Trigonal Mg2Al2Te5 from first principles

Mg2Al2Te5 was derived from Ca2Al2Se5 (P-3m1; itself a constructed crystal) by replacing Se by Te, then replacing Ca by Mg.

Structure relaxed by r2SCAN+D3(BJ) in the program VASP. Also run on that structure: the hybrid HSE06+D3(BJ) (VASP) and the hybrid HSE12s (VASP). Relaxed separately: rev-vdW-DF2 (VASP).

Computing times, on virtual CPUs of a shared Intel Xeon server
Method | k-points | One run
r2SCAN+D3(BJ) (VASP) | 8×8×2 | not given
r2SCAN+D3(BJ) (GPAW) | 8×8×2 | 11 min on 6 CPUs
rev-vdW-DF2 (VASP) | 8×8×2 | not given
r2SCAN (GPAW) | 8×8×2 | 3.1 min on 4 CPUs
HSE06+D3(BJ) (VASP) | 8×8×2 | not given
HSE12s (VASP) | 5×5×1 | not given
One run is the wall time to compute the 9-atom cell from scratch, at fixed geometry with those k-points, plus any analysis of its bands, orbitals and charges, which differs between methods. HSE06+D3(BJ) (VASP) takes its exact exchange from every second k-point along each axis.

Spin-orbit coupling is left out of the properties listed below, though the crystal holds Te. HSE12s is a refit of the screened hybrid HSE06, with more exact exchange of half the range.

Band gap (eV): r2SCAN+D3(BJ) gives 1.15, HSE06+D3(BJ) gives 1.48, rev-vdW-DF2 gives 0.73, HSE12s gives 1.39
Formation energy (eV/atom): r2SCAN+D3(BJ) gives −0.730, rev-vdW-DF2 gives −0.616
Volume per atom (Å³): r2SCAN+D3(BJ) gives 29.68, rev-vdW-DF2 gives 30.09
Harmonic-mean electron mass (m_e): r2SCAN+D3(BJ) gives 0.312
Harmonic-mean hole mass (m_e): r2SCAN+D3(BJ) gives 0.93, rev-vdW-DF2 gives 0.76

In r2SCAN+D3(BJ) the gap is indirect; the valence edge is mainly Te p; the conduction edge is mainly Al s and Te p.

The crystal is trigonal (P-3m1). Its primitive cell in fractional coordinates:
a, b, c = 4.204, 4.204, 17.446 Å; α, β, γ = 90°, 90°, 120°
Al 0.3333 0.6667 0.6703
Al 0.6667 0.3333 0.3297
Mg 0.3333 0.6667 0.0987
Mg 0.6667 0.3333 0.9013
Te 0 0 0
Te 0.3333 0.6667 0.3972
Te 0.6667 0.3333 0.6028
Te 0.3333 0.6667 0.8144
Te 0.6667 0.3333 0.1856

Mg has 6 Te at 2.86 to 2.98 Å; Al has 4 Te at 2.51 to 2.70 Å.